Relaxed surfaces of Rh2TlO4 (Pmmn)

Miller indices refer to the conventional cell with roughly a = 6.1 Å, b = 12.7 Å, c = 5.3 Å. A slab's termination, or an adsorbate's site, needn't be the most stable one. Unless it was free, the lattice is the bulk crystal's, which may come from another functional.

A (010) slab with O added as an adsorbate (17 O, 8 Rh and 4 Tl atoms), relaxed in RPBE with the first 19 atoms held:
29
Lattice="5.4151 0 0 0 6.2605 0 0 0 27.7194" pbc="T T F"
Tl 2.745 4.695 6.308
O 3.607 3.14 8.282
O 0.919 4.695 8.291
O 3.607 6.251 8.282
O 0.89 1.565 8.365
Rh 0 0 9.28
Rh 2.7 1.565 9.256
Rh 0 3.13 9.28
Rh 2.715 4.695 9.304
O 4.505 1.565 10.237
O 1.805 0.004 10.263
O 1.805 3.127 10.263
O 4.528 4.695 10.262
Tl 2.985 1.565 12.61
Tl 0.626 4.695 12.61
O 1.805 0.004 14.957
O 4.505 1.565 14.983
O 1.805 3.127 14.957
O 4.528 4.695 14.957
Rh 2.722 1.565 15.952
Rh 5.407 3.138 15.954
Rh 2.712 4.695 15.954
Rh 5.407 6.252 15.954
O 0.898 4.695 16.824
O 3.615 3.134 16.932
O 3.615 6.256 16.932
O 0.906 1.565 16.988
O 0.878 1.565 18.407
Tl 3.685 1.565 19.239

A (010) slab with O added as an adsorbate (17 O, 8 Rh and 4 Tl atoms), relaxed in RPBE with the first 19 atoms held:
29
Lattice="5.4151 0 0 0 6.2605 0 0 0 27.7194" pbc="T T F"
Tl 4.497 1.565 6.346
O 3.617 0.006 8.282
O 0.877 1.565 8.265
O 3.617 3.124 8.282
O 0.913 4.695 8.383
Rh 0 0 9.28
Rh 2.7 1.565 9.256
Rh 0 3.13 9.28
Rh 2.715 4.695 9.304
O 4.505 1.565 10.237
O 1.805 0.004 10.263
O 1.805 3.127 10.263
O 4.528 4.695 10.262
Tl 2.985 1.565 12.61
Tl 0.626 4.695 12.61
O 1.805 0.004 14.957
O 4.505 1.565 14.983
O 1.805 3.127 14.957
O 4.528 4.695 14.957
Rh 2.734 4.695 15.919
Rh 5.408 0.01 15.954
Rh 2.703 1.565 15.984
Rh 5.408 3.12 15.955
O 0.88 1.565 16.842
O 3.616 3.143 16.932
O 3.616 6.248 16.932
O 0.927 4.695 16.974
O 0.911 4.695 18.392
Tl 3.711 4.703 19.231

A (010) slab with O added as an adsorbate (17 O, 8 Rh and 4 Tl atoms), relaxed in RPBE with the first 19 atoms held:
29
Lattice="5.4151 0 0 0 6.2605 0 0 0 27.7194" pbc="T T F"
Tl 4.497 1.565 6.346
O 3.617 0.006 8.282
O 0.877 1.565 8.265
O 3.617 3.124 8.282
O 0.913 4.695 8.383
Rh 0 0 9.28
Rh 2.7 1.565 9.256
Rh 0 3.13 9.28
Rh 2.715 4.695 9.304
O 4.505 1.565 10.237
O 1.805 0.004 10.263
O 1.805 3.127 10.263
O 4.528 4.695 10.262
Tl 2.985 1.565 12.61
Tl 0.626 4.695 12.61
O 1.805 0.004 14.957
O 4.505 1.565 14.983
O 1.805 3.127 14.957
O 4.528 4.695 14.957
Rh 5.386 0.003 15.947
Rh 2.701 4.691 15.901
Rh 2.753 1.565 16.022
Rh 5.382 3.13 15.961
O 3.619 3.182 16.879
O 0.886 4.709 16.927
O 3.622 6.209 16.918
O 0.334 1.559 17.246
O 1.662 1.557 17.735
Tl 2.221 5.46 19.025

A (010) slab (16 O, 8 Rh and 4 Tl atoms), relaxed in RPBE with the first 19 atoms held:
28
Lattice="5.4151 0 0 0 6.2605 0 0 0 27.7194" pbc="T T F"
Tl 2.745 4.695 6.308
O 3.607 3.14 8.282
O 0.919 4.695 8.291
O 3.607 6.251 8.282
O 0.89 1.565 8.365
Rh 0 0 9.28
Rh 2.7 1.565 9.256
Rh 0 3.13 9.28
Rh 2.715 4.695 9.304
O 4.505 1.565 10.237
O 1.805 0.004 10.263
O 1.805 3.127 10.263
O 4.528 4.695 10.262
Tl 2.985 1.565 12.61
Tl 0.626 4.695 12.61
O 1.805 0.004 14.957
O 4.505 1.565 14.983
O 1.805 3.127 14.957
O 4.528 4.695 14.957
Rh 0.001 3.133 15.932
Rh 2.713 4.695 15.949
Rh 0.001 6.258 15.932
Rh 2.701 1.565 15.951
O 0.907 4.695 16.846
O 3.618 0.014 16.941
O 0.88 1.565 16.941
O 3.618 3.117 16.941
Tl 4.522 1.565 18.872

A (010) slab with Cl added as an adsorbate (1 Cl, 16 O, 8 Rh and 4 Tl atoms), relaxed in RPBE with the first 19 atoms held:
29
Lattice="5.4151 0 0 0 6.2605 0 0 0 27.7194" pbc="T T F"
Tl 4.497 1.565 6.346
O 3.617 0.006 8.282
O 0.877 1.565 8.265
O 3.617 3.124 8.282
O 0.913 4.695 8.383
Rh 0 0 9.28
Rh 2.7 1.565 9.256
Rh 0 3.13 9.28
Rh 2.715 4.695 9.304
O 4.505 1.565 10.237
O 1.805 0.004 10.263
O 1.805 3.127 10.263
O 4.528 4.695 10.262
Tl 2.985 1.565 12.61
Tl 0.626 4.695 12.61
O 1.805 0.004 14.957
O 4.505 1.565 14.983
O 1.805 3.127 14.957
O 4.528 4.695 14.957
Rh 2.717 4.696 15.941
Rh 5.414 0 15.957
Rh 2.705 1.565 15.978
Rh 5.413 3.131 15.957
O 0.894 1.565 16.854
O 3.607 3.141 16.882
O 0.916 4.696 16.851
O 3.611 6.25 16.913
Tl 3.599 5.857 20.055
Cl 0.892 0.507 20.743

A (010) slab with Cl added as an adsorbate (1 Cl, 16 O, 8 Rh and 4 Tl atoms), relaxed in RPBE with the first 19 atoms held:
29
Lattice="5.4151 0 0 0 6.2605 0 0 0 27.7194" pbc="T T F"
Tl 2.745 4.695 6.308
O 3.607 3.14 8.282
O 0.919 4.695 8.291
O 3.607 6.251 8.282
O 0.89 1.565 8.365
Rh 0 0 9.28
Rh 2.7 1.565 9.256
Rh 0 3.13 9.28
Rh 2.715 4.695 9.304
O 4.505 1.565 10.237
O 1.805 0.004 10.263
O 1.805 3.127 10.263
O 4.528 4.695 10.262
Tl 2.985 1.565 12.61
Tl 0.626 4.695 12.61
O 1.805 0.004 14.957
O 4.505 1.565 14.983
O 1.805 3.127 14.957
O 4.528 4.695 14.957
Rh 2.717 4.695 15.941
Rh 5.413 0 15.958
Rh 2.705 1.565 15.977
Rh 5.414 3.13 15.958
O 0.895 1.566 16.855
O 3.609 3.14 16.912
O 0.917 4.694 16.851
O 3.607 6.25 16.882
Tl 3.44 3.388 20.039
Cl 0.73 2.516 20.758

A (010) slab with Cl added as an adsorbate (1 Cl, 16 O, 8 Rh and 4 Tl atoms), relaxed in RPBE with the first 19 atoms held:
29
Lattice="5.4151 0 0 0 6.2605 0 0 0 27.7194" pbc="T T F"
Tl 4.497 1.565 6.346
O 3.617 0.006 8.282
O 0.877 1.565 8.265
O 3.617 3.124 8.282
O 0.913 4.695 8.383
Rh 0 0 9.28
Rh 2.7 1.565 9.256
Rh 0 3.13 9.28
Rh 2.715 4.695 9.304
O 4.505 1.565 10.237
O 1.805 0.004 10.263
O 1.805 3.127 10.263
O 4.528 4.695 10.262
Tl 2.985 1.565 12.61
Tl 0.626 4.695 12.61
O 1.805 0.004 14.957
O 4.505 1.565 14.983
O 1.805 3.127 14.957
O 4.528 4.695 14.957
Rh 2.714 4.696 15.941
Rh 2.703 1.565 15.978
Rh 0 3.133 15.958
Rh 0 6.256 15.958
O 0.887 1.564 16.85
O 3.611 3.142 16.869
O 0.916 4.695 16.906
O 3.612 6.249 16.874
Tl 0.902 4.689 20.049
Cl 0.959 2.012 20.56
